Relaxed point defects in SnS2 (P63mc)

Each is one defect in a periodic cell, named by the atoms that it adds and removes. Nearby atoms may have rearranged, and its site needn't be the most stable one. Unless it was free, the lattice is the bulk crystal's, which may come from another functional.

Bi in place of one Sn atom (BiS76Sn37, charge +1), relaxed in r2SCAN+rVV10:
114
Lattice="-3.6609 -6.3408 11.9437 -9.1522 -3.1704 -11.9437 1.8304 -15.852 0" pbc="T T T"
S -7.32 -19.079 -10.451
S -7.322 -12.685 -10.487
S -7.323 -16.908 -7.44
S -9.156 -13.74 -7.437
S -5.494 -13.736 -7.435
S -7.328 -10.568 -7.433
S -9.152 -7.4 -7.436
S -5.493 -7.397 -7.438
S -7.322 -4.226 -7.439
Sn -9.153 -17.967 -5.974
Sn -5.493 -17.966 -5.975
Sn -7.325 -14.796 -5.974
Sn -3.665 -14.793 -5.971
Sn -9.156 -11.626 -5.97
Sn -5.494 -11.621 -5.97
Sn -7.32 -8.453 -5.969
Sn -9.153 -5.285 -5.976
Sn -5.491 -5.284 -5.973
S -9.156 -22.194 -4.513
S -7.324 -19.023 -4.511
S -9.155 -15.854 -4.51
S -5.496 -15.854 -4.51
S -1.831 -15.851 -4.508
S -7.326 -12.683 -4.508
S -3.665 -12.681 -4.507
S -9.158 -9.509 -4.505
S -5.494 -9.51 -4.502
S -7.325 -6.338 -4.508
S -3.665 -6.341 -4.504
S -5.495 -3.17 -4.509
S -7.327 -21.14 -1.463
S -9.153 -17.951 -1.479
S -5.494 -17.968 -1.473
S -1.845 -17.976 -1.478
S -10.98 -14.789 -1.474
S -7.321 -14.8 -1.48
S -3.676 -14.803 -1.48
S -0.049 -14.824 -1.497
S -9.141 -11.634 -1.478
S -5.486 -11.631 -1.474
S -1.828 -11.628 -1.465
S -10.933 -8.482 -1.503
S -7.305 -8.463 -1.482
S -3.656 -8.455 -1.473
S -5.495 -5.287 -1.472
S -1.832 -5.278 -1.472
Bi -10.98 -23.249 -0.005
Sn -5.481 -20.076 -0.004
Sn -9.128 -20.037 -0.004
Sn -0.024 -16.954 -0.004
Sn -10.983 -16.898 -0.006
Sn -7.316 -16.903 -0.005
Sn -3.669 -16.913 -0.005
Sn -9.144 -13.751 -0.005
Sn -5.503 -13.741 -0.005
Sn -1.881 -13.74 -0.004
Sn -10.959 -10.611 -0.006
Sn -7.312 -10.575 -0.008
Sn -3.67 -10.563 -0.004
Sn -0.023 -10.528 -0.006
Sn -9.1 -7.401 -0.007
Sn -5.48 -7.399 -0.004
Sn -1.836 -7.389 -0.004
Sn -3.665 -4.237 -0.002
Sn 0 -4.238 -0.004
S -9.099 -22.166 1.491
S -7.307 -19.018 1.472
S -3.654 -19.02 1.465
S -9.149 -15.859 1.464
S -5.488 -15.85 1.465
S -1.823 -15.85 1.457
S -10.98 -12.698 1.468
S -7.326 -12.68 1.465
S -3.675 -12.674 1.47
S -0.047 -12.653 1.492
S -9.155 -9.512 1.454
S -5.496 -9.509 1.465
S -1.84 -9.505 1.469
S -7.308 -6.335 1.471
S -3.66 -6.342 1.472
S -0.002 -6.347 1.466
S -1.828 -3.186 1.472
S -7.322 -23.247 4.508
S -5.495 -20.077 4.508
S -7.326 -16.906 4.507
S -3.663 -16.906 4.506
S -0.001 -16.908 4.505
S -5.495 -13.737 4.506
S -1.834 -13.742 4.51
S -7.324 -10.567 4.505
S -3.664 -10.568 4.508
S -5.495 -7.399 4.505
S -1.831 -7.399 4.506
S -3.662 -4.228 4.501
Sn -3.663 -21.136 5.965
Sn -5.495 -17.961 5.971
Sn -1.834 -17.969 5.965
Sn -7.324 -14.792 5.973
Sn -3.67 -14.795 5.974
Sn -5.496 -11.625 5.973
Sn -1.835 -11.625 5.972
Sn -7.322 -8.457 5.971
Sn -3.663 -8.453 5.97
Sn -1.833 -5.286 5.967
S -3.665 -19.024 7.431
S -5.497 -15.852 7.441
S -1.834 -15.856 7.433
S -3.664 -12.682 7.438
S -5.492 -9.511 7.437
S -1.834 -9.512 7.437
S -3.665 -6.339 7.434
S -1.83 -17.909 10.44
S -3.662 -14.781 10.465
S -3.661 -8.452 10.477

Bi in place of one Sn atom (BiS76Sn37, atomic moments summing to 0.6 μB), relaxed in r2SCAN+rVV10:
114
Lattice="-3.6609 -6.3408 11.9437 -9.1522 -3.1704 -11.9437 1.8304 -15.852 0" pbc="T T T"
S -7.316 -12.681 -10.474
S -7.323 -19.155 -10.421
S -7.326 -16.91 -7.448
S -9.156 -13.735 -7.442
S -5.494 -13.736 -7.441
S -7.323 -10.567 -7.436
S -9.157 -7.399 -7.437
S -5.493 -7.397 -7.435
S -7.326 -4.23 -7.44
Sn -9.156 -17.967 -5.982
Sn -5.496 -17.967 -5.98
Sn -7.326 -14.796 -5.98
Sn -3.665 -14.795 -5.979
Sn -9.155 -11.625 -5.974
Sn -5.493 -11.624 -5.971
Sn -7.323 -8.454 -5.973
Sn -9.156 -5.286 -5.974
Sn -5.496 -5.283 -5.971
S -9.156 -22.194 -4.504
S -7.327 -19.022 -4.515
S -9.156 -15.853 -4.517
S -5.497 -15.854 -4.517
S -1.839 -15.853 -4.511
S -7.326 -12.685 -4.511
S -3.665 -12.684 -4.508
S -9.153 -9.514 -4.507
S -5.495 -9.512 -4.506
S -7.327 -6.341 -4.507
S -3.665 -6.339 -4.507
S -5.498 -3.168 -4.51
S -7.314 -21.14 -1.468
S -9.146 -17.957 -1.464
S -5.487 -17.962 -1.467
S -1.836 -17.979 -1.466
S -0.103 -14.853 -1.507
S -10.98 -14.807 -1.466
S -7.321 -14.8 -1.473
S -3.676 -14.802 -1.461
S -9.145 -11.639 -1.462
S -5.5 -11.626 -1.468
S -1.832 -11.622 -1.468
S -10.882 -8.515 -1.509
S -7.308 -8.454 -1.47
S -3.661 -8.461 -1.467
S -5.496 -5.285 -1.467
S -1.827 -5.283 -1.466
Bi -10.984 -23.253 0.012
Sn -9.136 -20.063 0.001
Sn -5.491 -20.078 -0.004
Sn -10.987 -16.913 0.003
Sn -7.317 -16.906 0
Sn -3.66 -16.917 0.005
Sn -0.015 -16.929 0.004
Sn -9.148 -13.752 0
Sn -5.501 -13.741 0
Sn -1.855 -13.738 0.002
Sn -10.975 -10.594 0
Sn -7.319 -10.567 0.002
Sn -3.664 -10.575 -0.005
Sn -0.01 -10.548 0.001
Sn -9.126 -7.404 0.002
Sn -5.482 -7.402 -0.002
Sn -1.834 -7.393 -0.002
Sn -3.666 -4.237 -0.002
Sn 0.005 -4.229 -0.004
S -9.04 -22.134 1.517
S -7.312 -19.011 1.469
S -3.664 -19.032 1.468
S -9.155 -15.859 1.466
S -5.486 -15.856 1.467
S -1.838 -15.853 1.472
S -10.972 -12.698 1.469
S -7.323 -12.681 1.466
S -3.677 -12.686 1.47
S -0.111 -12.617 1.52
S -9.15 -9.521 1.469
S -5.483 -9.516 1.465
S -1.84 -9.501 1.463
S -7.303 -6.34 1.464
S -3.66 -6.344 1.471
S -0.002 -6.336 1.465
S -1.837 -3.188 1.464
S -7.325 -23.251 4.501
S -5.494 -20.077 4.506
S -7.323 -16.909 4.51
S -3.664 -16.91 4.51
S -0.006 -16.913 4.505
S -5.496 -13.738 4.508
S -1.837 -13.739 4.503
S -7.324 -10.569 4.508
S -3.665 -10.565 4.505
S -5.494 -7.396 4.507
S -1.835 -7.395 4.508
S -3.665 -4.228 4.511
Sn -3.666 -21.135 5.971
Sn -5.494 -17.964 5.974
Sn -1.834 -17.967 5.974
Sn -7.324 -14.794 5.974
Sn -3.665 -14.794 5.972
Sn -5.494 -11.623 5.972
Sn -1.835 -11.623 5.966
Sn -7.327 -8.454 5.968
Sn -3.665 -8.453 5.971
Sn -1.833 -5.285 5.974
S -3.664 -19.023 7.44
S -5.493 -15.851 7.439
S -1.832 -15.849 7.434
S -3.663 -12.68 7.436
S -5.497 -9.509 7.436
S -1.834 -9.512 7.434
S -3.666 -6.34 7.438
S -1.828 -17.85 10.434
S -3.67 -14.786 10.473
S -3.668 -8.46 10.476

Ti in place of one Sn atom (S36Sn17Ti), loosely relaxed in r2SCAN+rVV10:
54
Lattice="10.9826 0 0 5.4913 9.5112 0 0 0 11.9437" pbc="T T T"
Sn 3.645 2.141 0.046
Sn 7.339 2.13 0.039
Sn 5.501 5.291 0.049
Sn 9.152 5.256 0.034
Sn 12.82 5.261 0.04
Sn 7.298 8.464 0.036
Sn 14.659 8.463 0.036
S 10.979 0.138 1.374
S 9.266 3.102 1.374
S 12.717 3.118 1.38
S 3.662 0.011 1.459
S 7.321 0.005 1.461
S 5.502 3.182 1.504
S 3.674 6.348 1.499
S 7.332 6.348 1.499
S 10.987 6.331 1.466
S 3.669 2.13 4.507
S 7.327 2.123 4.514
S 10.993 2.122 4.525
S 5.498 5.286 4.516
S 9.166 5.29 4.509
S 12.817 5.29 4.495
S 7.323 8.461 4.509
S 10.993 8.452 4.498
S 14.654 8.462 4.514
Sn 5.488 1.049 5.964
Sn 1.839 1.057 5.975
Sn 9.151 1.059 5.978
Sn 3.651 4.236 5.972
Sn 7.329 4.233 5.976
Sn 10.99 4.235 5.979
Sn 5.493 7.396 5.977
Sn 9.152 7.401 5.97
Sn 12.814 7.39 5.97
S 1.825 3.162 7.444
S 5.481 3.165 7.422
S 9.151 3.169 7.441
S 7.319 6.341 7.443
S 10.972 6.343 7.443
S 14.639 6.34 7.444
S 5.488 9.507 7.437
S 9.149 9.502 7.442
S 12.802 9.497 7.433
S 1.79 1.089 10.474
S 5.478 1.068 10.513
S 9.158 1.066 10.475
S 3.667 4.233 10.513
S 7.315 4.221 10.506
S 10.99 4.163 10.472
S 5.481 7.395 10.507
S 9.126 7.38 10.499
S 12.823 7.372 10.498
Ti 10.976 2.096 11.657
Sn 10.978 8.441 11.918

Ti in place of one Sn atom (S36Sn17Ti, charge +2), relaxed in r2SCAN+rVV10:
54
Lattice="10.9826 0 0 5.4913 9.5112 0 0 0 11.9437" pbc="T T T"
Sn 7.322 2.014 0.029
Sn 12.866 5.286 0.043
Sn 14.556 8.502 0.012
Sn 3.69 2.166 0.057
Sn 5.506 5.294 0.089
S 12.76 3.148 1.36
S 10.888 6.261 1.36
S 7.427 6.406 1.354
S 9.048 9.473 1.365
S 5.569 3.168 1.525
S 14.673 6.419 1.517
S 12.664 9.422 1.498
S 10.506 0.656 1.618
S 9.477 2.422 1.625
S 3.667 2.128 4.531
S 7.348 2.116 4.545
S 5.509 5.298 4.532
S 9.176 5.279 4.535
S 12.822 5.294 4.53
S 7.32 8.477 4.533
S 10.989 8.451 4.52
S 14.657 8.479 4.539
S 11.018 2.141 4.585
Sn 1.843 1.066 6.021
Sn 5.492 1.059 5.979
Sn 9.169 1.063 6.024
Sn 3.664 4.238 5.996
Sn 7.332 4.236 5.995
Sn 10.998 4.237 6.027
Sn 5.497 7.406 5.997
Sn 9.149 7.398 5.98
Sn 12.823 7.397 5.988
S 5.494 3.173 7.447
S 12.801 9.502 7.448
S 1.846 3.175 7.493
S 9.145 3.176 7.474
S 3.667 6.344 7.462
S 7.319 6.343 7.467
S 10.977 6.347 7.462
S 5.499 9.501 7.479
S 9.154 9.505 7.457
S 9.213 7.437 10.193
S 1.743 1.076 10.449
S 10.953 4.138 10.44
S 5.468 1.086 10.473
S 9.142 1.055 10.454
S 3.699 4.246 10.512
S 12.823 7.358 10.459
S 5.454 7.462 10.547
S 7.362 4.153 10.552
Sn 9.181 5.436 11.646
Ti 11.042 2.145 11.657
Sn 7.468 8.404 11.656
Sn 10.981 8.451 11.852

Ti in place of one Sn atom (S36Sn17Ti, charge -2), loosely relaxed in r2SCAN+rVV10:
54
Lattice="10.9826 0 0 5.4913 9.5112 0 0 0 11.9437" pbc="T T T"
Sn 7.325 2.081 0.029
Sn 9.149 5.207 0.02
Sn 5.479 5.26 0.025
Sn 14.622 8.45 0.039
Sn 7.279 8.457 0.033
S 10.966 0.059 1.443
S 9.22 3.097 1.435
S 12.71 3.102 1.401
S 5.478 3.157 1.48
S 3.651 6.322 1.485
S 7.317 6.316 1.481
S 10.946 6.301 1.468
S 9.123 9.465 1.478
S 12.749 9.466 1.5
S 7.348 2.139 4.516
S 11.011 2.147 4.527
S 3.701 2.153 4.528
S 5.515 5.306 4.517
S 9.181 5.306 4.522
S 12.853 5.318 4.533
S 7.347 8.488 4.517
S 11.019 8.491 4.525
S 14.667 8.48 4.516
Sn 1.851 1.089 5.994
Sn 5.518 1.09 5.993
Sn 9.172 1.089 5.993
Sn 3.689 4.258 5.998
Sn 7.34 4.258 5.992
Sn 11.003 4.256 6.003
Sn 5.51 7.428 5.987
Sn 9.173 7.426 5.987
Sn 12.836 7.431 5.995
S 3.687 0.037 7.456
S 7.329 0.025 7.465
S 10.991 0.034 7.462
S 1.86 3.21 7.468
S 5.503 3.194 7.467
S 9.156 3.206 7.468
S 7.331 6.38 7.461
S 11.006 6.38 7.462
S 14.649 6.368 7.463
S 5.467 1.021 10.489
S 9.198 1.048 10.549
S 1.745 1.05 10.51
S 10.958 4.129 10.494
S 3.678 4.228 10.461
S 7.315 4.215 10.486
S 9.11 7.347 10.507
S 5.491 7.37 10.505
S 12.784 7.357 10.489
Sn 3.619 2.099 11.942
Ti 10.972 2.083 11.88
Sn 12.793 5.222 11.94
Sn 10.953 8.419 11.936

Ti in place of one Sn atom (S36Sn17Ti, charge -1, atomic moments summing to 0.8 μB), loosely relaxed in r2SCAN+rVV10:
54
Lattice="10.9826 0 0 5.4913 9.5112 0 0 0 11.9437" pbc="T T T"
Sn 7.343 2.102 0.018
Sn 9.159 5.237 0.002
Sn 5.502 5.293 0.017
Sn 7.289 8.483 0.014
Sn 14.642 8.482 0.024
S 10.973 0.074 1.426
S 9.207 3.127 1.419
S 12.755 3.138 1.395
S 10.977 6.325 1.449
S 5.494 3.172 1.457
S 7.337 6.348 1.47
S 14.641 6.346 1.459
S 9.142 9.51 1.458
S 12.773 9.49 1.481
S 3.674 2.126 4.497
S 7.337 2.121 4.495
S 11 2.125 4.505
S 5.506 5.291 4.497
S 9.17 5.291 4.5
S 12.824 5.292 4.495
S 7.332 8.466 4.496
S 10.998 8.46 4.492
S 14.66 8.467 4.497
Sn 1.838 1.061 5.968
Sn 5.498 1.059 5.957
Sn 9.159 1.063 5.967
Sn 3.665 4.234 5.962
Sn 7.331 4.231 5.963
Sn 10.991 4.23 5.973
Sn 5.498 7.402 5.962
Sn 9.158 7.404 5.96
Sn 12.821 7.4 5.96
S 1.834 3.168 7.437
S 5.489 3.168 7.424
S 9.148 3.169 7.439
S 3.661 6.341 7.431
S 7.32 6.341 7.43
S 10.98 6.343 7.43
S 9.155 9.509 7.43
S 12.81 9.506 7.426
S 16.471 9.509 7.435
S 1.785 1.08 10.495
S 5.476 1.057 10.491
S 9.175 1.068 10.529
S 3.696 4.248 10.464
S 7.313 4.222 10.481
S 10.981 4.171 10.479
S 5.481 7.402 10.489
S 9.126 7.379 10.492
S 12.804 7.379 10.49
Sn 3.628 2.126 11.932
Ti 10.984 2.12 11.86
Sn 12.807 5.244 11.927
Sn 10.964 8.443 11.925

Ti in place of one Sn atom (S36Sn17Ti, charge +1, atomic moments summing to 0.7 μB), relaxed in r2SCAN+rVV10:
54
Lattice="10.9826 0 0 5.4913 9.5112 0 0 0 11.9437" pbc="T T T"
Sn 3.669 2.125 0.022
Sn 7.315 2.116 0.029
Sn 5.499 5.289 0.04
Sn 9.155 5.27 0.021
Sn 12.835 5.297 0.019
Sn 7.31 8.45 0.012
Sn 14.648 8.445 0.017
S 3.657 0.007 1.449
S 10.976 0.103 1.401
S 9.242 3.106 1.401
S 12.731 3.133 1.367
S 10.989 6.342 1.448
S 7.332 0.003 1.452
S 5.497 3.18 1.494
S 7.337 6.349 1.486
S 3.669 6.352 1.495
S 3.669 2.129 4.491
S 7.338 2.128 4.494
S 10.992 2.128 4.493
S 5.504 5.3 4.498
S 9.154 5.291 4.5
S 12.828 5.288 4.503
S 7.334 8.463 4.497
S 10.99 8.466 4.495
S 14.656 8.464 4.497
Sn 1.843 1.058 5.952
Sn 5.5 1.063 5.958
Sn 9.144 1.055 5.958
Sn 3.675 4.234 5.963
Sn 7.315 4.232 5.966
Sn 10.977 4.239 5.96
Sn 5.495 7.404 5.963
Sn 9.157 7.399 5.968
Sn 12.813 7.404 5.964
S 3.658 0.002 7.424
S 10.981 0.009 7.423
S 5.486 3.164 7.435
S 9.149 3.164 7.427
S 12.806 3.167 7.421
S 7.315 6.341 7.429
S 10.979 6.333 7.435
S 14.634 6.341 7.425
S 12.807 9.509 7.431
S 1.766 1.102 10.517
S 5.482 1.067 10.479
S 9.17 1.068 10.48
S 11.003 4.129 10.521
S 3.663 4.223 10.504
S 7.325 4.208 10.506
S 5.483 7.396 10.495
S 9.136 7.375 10.481
S 12.82 7.379 10.472
Ti 10.914 2.057 11.803
Sn 10.979 8.453 11.902

Rh in place of one Sn atom (RhS36Sn17, charge -1), relaxed in r2SCAN+rVV10:
54
Lattice="10.9826 0 0 5.4913 9.5112 0 0 0 11.9437" pbc="T T T"
Sn 3.628 2.112 0
Sn 7.348 2.114 0.012
Rh 10.981 2.116 0.003
Sn 7.303 8.483 0.011
Sn 10.975 8.45 0.045
Sn 14.654 8.481 0.016
S 10.981 0.151 1.367
S 9.277 3.101 1.363
S 12.693 3.104 1.359
S 5.49 3.186 1.445
S 3.669 6.339 1.447
S 7.32 6.342 1.447
S 3.675 0.001 1.494
S 10.985 6.354 1.488
S 12.796 9.509 1.496
S 3.67 2.122 4.496
S 7.335 2.121 4.498
S 10.993 2.121 4.498
S 5.504 5.29 4.504
S 9.161 5.288 4.503
S 12.825 5.287 4.5
S 7.331 8.458 4.499
S 10.994 8.457 4.507
S 14.657 8.461 4.498
Sn 1.831 1.058 5.961
Sn 5.495 1.059 5.962
Sn 9.158 1.058 5.964
Sn 3.664 4.228 5.967
Sn 7.326 4.226 5.97
Sn 10.985 4.225 5.968
Sn 5.493 7.401 5.968
Sn 9.154 7.397 5.971
Sn 12.82 7.396 5.969
S 3.654 -0.001 7.432
S 1.827 3.163 7.432
S 5.485 3.162 7.433
S 9.148 3.162 7.436
S 7.317 6.337 7.435
S 10.979 6.33 7.436
S 14.638 6.337 7.436
S 12.812 9.508 7.432
S 16.47 9.508 7.434
S 5.486 1.044 10.507
S 3.67 4.229 10.46
S 7.303 4.223 10.459
S 5.481 7.387 10.465
S 9.149 7.397 10.505
S 12.801 7.398 10.506
S 1.702 1.124 10.591
S 9.266 1.122 10.599
S 10.979 4.081 10.584
Sn 5.494 5.29 11.903
Sn 9.165 5.254 11.942
Sn 12.795 5.257 11.94

Rh in place of one Sn atom (RhS36Sn17, charge +1), relaxed in r2SCAN+rVV10:
54
Lattice="10.9826 0 0 5.4913 9.5112 0 0 0 11.9437" pbc="T T T"
Sn 5.51 5.295 0.046
Sn 7.292 1.984 0.052
Sn 14.518 8.491 0.054
S 12.719 3.118 1.29
S 7.419 6.394 1.302
S 10.879 6.262 1.364
S 9.033 9.461 1.369
S 5.519 3.156 1.484
S 14.64 6.376 1.483
S 12.606 9.392 1.55
S 10.464 0.635 1.682
S 9.44 2.4 1.676
S 3.677 2.125 4.521
S 7.366 2.123 4.528
S 5.522 5.306 4.522
S 9.184 5.29 4.536
S 12.828 5.304 4.527
S 7.336 8.485 4.532
S 10.989 8.459 4.525
S 14.67 8.493 4.525
S 11.031 2.152 4.587
Sn 1.852 1.074 6.024
Sn 5.508 1.068 5.971
Sn 9.176 1.071 6.024
Sn 3.677 4.239 5.978
Sn 7.344 4.239 5.987
Sn 11.006 4.244 6.03
Sn 5.508 7.417 5.984
Sn 9.16 7.405 5.988
Sn 12.831 7.413 5.978
S 5.506 3.176 7.437
S 3.673 6.354 7.438
S 3.675 0.01 7.453
S 7.322 0.003 7.45
S 1.864 3.191 7.482
S 9.151 3.18 7.476
S 7.324 6.346 7.457
S 10.996 6.352 7.46
S 5.502 9.507 7.476
S 9.227 7.442 10.188
S 3.751 4.276 10.449
S 5.488 1.042 10.455
S 1.705 1.154 10.497
S 7.37 4.131 10.547
S 11.003 4.062 10.49
S 12.8 7.397 10.458
S 5.435 7.48 10.549
S 9.246 1.105 10.604
Sn 9.218 5.407 11.606
Sn 7.461 8.447 11.612
Sn 3.655 2.139 11.894
Rh 11.015 2.129 11.881
Sn 12.83 5.262 11.888
Sn 10.95 8.435 11.908

Rh in place of one Sn atom (RhS36Sn17, charge +3), loosely relaxed in r2SCAN+rVV10:
54
Lattice="10.9826 0 0 5.4913 9.5112 0 0 0 11.9437" pbc="T T T"
Sn 7.415 2.157 0.001
Sn 5.517 5.332 0.003
Sn 9.21 5.303 0.016
Sn 3.851 2.247 0.204
Sn 7.356 8.292 0.171
S 11.119 0.305 1.061
S 12.632 3.118 1.122
S 9.448 3.073 1.247
S 7.391 0.042 1.434
S 14.669 6.422 1.411
S 3.664 0.074 1.467
S 11.034 6.42 1.459
S 5.612 3.267 1.58
S 7.375 6.29 1.576
S 5.576 5.304 4.398
S 9.091 5.295 4.405
S 7.354 2.088 4.53
S 12.812 5.179 4.548
S 10.984 8.442 4.529
S 14.665 8.447 4.535
S 7.323 8.499 4.567
S 3.559 2.071 4.672
S 11.115 2.075 4.723
Sn 3.848 4.287 5.785
Sn 10.798 4.294 5.832
Sn 5.513 1.021 6.015
Sn 7.324 4.181 5.978
Sn 5.501 7.356 5.973
Sn 9.144 7.368 5.973
Sn 12.821 7.366 5.976
Sn 9.135 1.015 6.052
Sn 1.844 0.91 6.229
S 5.44 3.165 7.436
S 3.64 6.203 7.409
S 10.997 6.236 7.42
S 7.319 6.269 7.426
S 9.172 3.164 7.468
S 5.407 9.356 7.543
S 9.221 9.39 7.535
S 12.797 9.457 7.479
S 1.719 2.737 8.351
S 1.327 1.482 9.804
S 9.188 1.178 10.417
S 10.958 4.315 10.415
S 12.821 7.477 10.395
S 5.436 1.137 10.516
S 3.705 4.206 10.504
S 7.329 4.274 10.516
S 5.57 7.391 10.46
S 9.118 7.499 10.522
Rh 11.057 2.263 11.525
Sn 14.694 8.531 11.831
Sn 12.826 5.395 11.851
Sn 11.026 8.512 11.94

Rh in place of one Sn atom (RhS36Sn17, atomic moments summing to 0.7 μB), relaxed in r2SCAN+rVV10:
54
Lattice="10.9826 0 0 5.4913 9.5112 0 0 0 11.9437" pbc="T T T"
Sn 14.652 8.447 0.007
Sn 10.97 8.456 0.007
S 10.983 0.175 1.304
S 9.293 3.088 1.298
S 12.666 3.084 1.306
S 7.318 6.341 1.442
S 10.98 6.344 1.444
S 3.654 0.004 1.455
S 7.315 0.002 1.463
S 5.489 3.189 1.459
S 3.671 6.338 1.464
S 3.669 2.125 4.526
S 7.341 2.125 4.534
S 10.994 2.125 4.535
S 5.506 5.291 4.534
S 9.166 5.285 4.532
S 12.824 5.285 4.527
S 7.33 8.462 4.531
S 10.996 8.458 4.533
S 14.664 8.465 4.533
Sn 1.834 1.061 5.993
Sn 5.495 1.06 5.99
Sn 9.161 1.061 6
Sn 3.665 4.231 5.993
Sn 7.328 4.231 6.001
Sn 10.988 4.228 6.002
Sn 5.498 7.398 6
Sn 9.152 7.396 5.997
Sn 12.825 7.393 5.994
S 0 0.001 7.47
S 1.827 3.163 7.467
S 5.487 3.165 7.455
S 9.154 3.164 7.473
S 3.659 6.336 7.462
S 7.319 6.338 7.466
S 10.981 6.334 7.465
S 9.146 9.509 7.457
S 12.814 9.505 7.457
S 3.674 4.232 10.447
S 7.289 4.223 10.444
S 5.472 7.374 10.449
S 1.726 1.115 10.548
S 5.481 1.054 10.474
S 10.985 4.107 10.546
S 9.148 7.392 10.469
S 12.804 7.391 10.487
S 9.242 1.105 10.57
Rh 10.976 2.108 11.793
Sn 3.654 2.132 11.93
Sn 7.317 2.128 11.938
Sn 5.491 5.287 11.908
Sn 9.139 5.265 11.913
Sn 12.825 5.269 11.934
Sn 7.3 8.452 11.919

Rh in place of one Sn atom (RhS36Sn17, charge +2, atomic moments summing to 0.7 μB), loosely relaxed in r2SCAN+rVV10:
54
Lattice="10.9826 0 0 5.4913 9.5112 0 0 0 11.9437" pbc="T T T"
Sn 7.337 8.325 0.129
S 11.099 0.327 1.049
S 12.678 3.163 1.07
S 9.403 3.116 1.219
S 3.636 0.15 1.34
S 7.361 0.083 1.389
S 5.521 3.238 1.446
S 11.015 6.454 1.413
S 14.656 6.47 1.382
S 7.362 6.318 1.547
S 5.57 5.266 4.449
S 9.148 5.239 4.501
S 7.344 2.043 4.578
S 10.998 8.393 4.56
S 14.662 8.4 4.568
S 7.334 8.469 4.611
S 3.57 2.043 4.728
S 12.81 5.116 4.661
S 11.095 2.059 4.773
Sn 3.856 4.24 5.885
Sn 7.333 4.154 6.003
Sn 10.826 4.219 6.02
Sn 5.506 7.335 6.006
Sn 9.158 7.333 6.009
Sn 12.818 7.33 6.031
Sn 5.502 0.972 6.064
Sn 9.144 0.972 6.081
Sn 1.84 0.892 6.294
S 5.478 3.127 7.483
S 9.115 3.112 7.534
S 3.65 6.2 7.461
S 10.995 6.233 7.508
S 7.325 6.252 7.455
S 12.805 9.428 7.52
S 5.404 9.328 7.582
S 9.23 9.336 7.577
S 1.779 2.705 8.208
S 1.593 1.572 9.919
S 5.493 1.139 10.403
S 9.204 1.214 10.398
S 3.72 4.348 10.385
S 10.934 4.337 10.372
S 5.566 7.427 10.436
S 12.817 7.505 10.376
S 7.309 4.318 10.467
S 9.111 7.499 10.485
Rh 11.011 2.297 11.511
Sn 12.819 5.416 11.818
Sn 14.684 8.571 11.81
Sn 7.379 2.197 11.889
Sn 3.761 2.274 11.855
Sn 9.195 5.324 11.92
Sn 5.5 5.352 11.932
Sn 11.006 8.55 11.895

Mn in place of one Sn atom (MnS36Sn17, charge +3, atomic moments summing to 3.6 μB), loosely relaxed in r2SCAN+rVV10:
54
Lattice="10.9826 0 0 5.4913 9.5112 0 0 0 11.9437" pbc="T T T"
Sn 7.284 2.053 0.043
Sn 5.443 5.245 0.024
Sn 3.772 2.144 0.082
Sn 7.253 8.26 0.073
S 12.624 2.94 1.122
S 10.956 0.128 1.207
S 9.263 3.033 1.349
S 10.951 6.261 1.379
S 14.566 6.279 1.415
S 12.747 9.426 1.442
S 9.059 9.485 1.372
S 7.297 6.261 1.531
S 5.475 3.151 1.552
S 7.301 2.216 4.393
S 5.554 5.217 4.397
S 12.852 5.321 4.521
S 11.006 8.494 4.536
S 14.751 8.526 4.508
S 3.651 2.111 4.579
S 9.22 5.337 4.553
S 11.123 2.039 4.731
S 7.322 8.619 4.735
Sn 9.028 1.199 5.782
Sn 5.541 7.227 5.776
Sn 5.544 1.098 5.971
Sn 3.71 4.266 5.954
Sn 7.395 4.274 5.992
Sn 11.034 4.281 6.039
Sn 12.855 7.435 5.964
Sn 9.212 7.426 6.066
Sn 2.006 1.169 6.287
S 7.47 0.057 7.404
S 9.191 3.148 7.442
S 5.554 3.215 7.409
S 7.306 6.392 7.449
S 3.772 6.454 7.4
S 12.919 3.362 7.546
S 11.052 6.379 7.494
S 3.843 0.019 7.566
S 0.421 0.375 8.47
S 1.357 1.172 10.005
S 10.87 4.062 10.427
S 9.041 7.369 10.444
S 12.745 7.35 10.39
S 5.41 1.034 10.476
S 9.062 1.078 10.493
S 3.659 4.145 10.451
S 7.246 4.161 10.518
S 5.45 7.323 10.466
Mn 10.791 2.086 11.744
Sn 12.746 5.205 11.814
Sn 9.104 5.209 11.91
Sn 10.925 8.384 11.876
Sn 14.567 8.399 11.887

Mn in place of one Sn atom (MnS36Sn17, charge +1, atomic moments summing to 2.3 μB), loosely relaxed in r2SCAN+rVV10:
54
Lattice="10.9826 0 0 5.4913 9.5112 0 0 0 11.9437" pbc="T T T"
Sn 5.496 5.285 0.007
S 10.978 0.164 1.346
S 9.291 3.092 1.339
S 12.697 3.111 1.341
S 3.655 0.015 1.431
S 7.321 0.003 1.44
S 10.989 6.343 1.437
S 5.5 3.176 1.469
S 7.337 6.351 1.457
S 14.648 6.354 1.467
S 3.668 2.122 4.513
S 7.333 2.124 4.529
S 10.99 2.122 4.528
S 5.5 5.292 4.521
S 9.156 5.284 4.524
S 12.821 5.284 4.531
S 7.333 8.461 4.523
S 10.987 8.457 4.53
S 14.655 8.46 4.525
Sn 1.843 1.057 5.982
Sn 5.488 1.057 5.989
Sn 9.146 1.051 5.988
Sn 3.669 4.225 5.985
Sn 7.314 4.232 5.992
Sn 10.977 4.233 5.993
Sn 5.495 7.396 5.987
Sn 9.151 7.39 5.997
Sn 12.814 7.396 5.994
S 14.637 6.333 7.449
S 10.981 0.002 7.451
S 5.486 3.161 7.455
S 9.144 3.157 7.458
S 12.802 3.164 7.453
S 7.311 6.337 7.46
S 10.977 6.326 7.466
S 9.139 9.503 7.456
S 12.807 9.508 7.456
S 1.71 1.131 10.55
S 5.487 1.056 10.457
S 10.992 4.079 10.546
S 3.662 4.231 10.47
S 7.317 4.215 10.48
S 5.477 7.386 10.475
S 9.135 7.387 10.458
S 12.816 7.391 10.456
S 9.26 1.117 10.555
Sn 3.664 2.128 11.926
Sn 7.319 2.113 11.938
Mn 10.983 2.111 11.882
Sn 9.156 5.281 11.926
Sn 12.823 5.29 11.929
Sn 7.309 8.454 11.925
Sn 10.975 8.452 11.909
Sn 14.642 8.452 11.937
